Relaxed crystal structures

Ti3VN (P2/m), relaxed in r2SCAN:
{"group": "P2/m", "cell": {"a": 2.93, "b": 4.264, "c": 5.706, "beta": 103.65}, "sites": [["Ti", "1a", 0, 0, 0], ["Ti", "2n", 0.3904, 0.5, 0.7423], ["V", "1c", 0, 0, 0.5], ["N", "1b", 0, 0.5, 0]]}
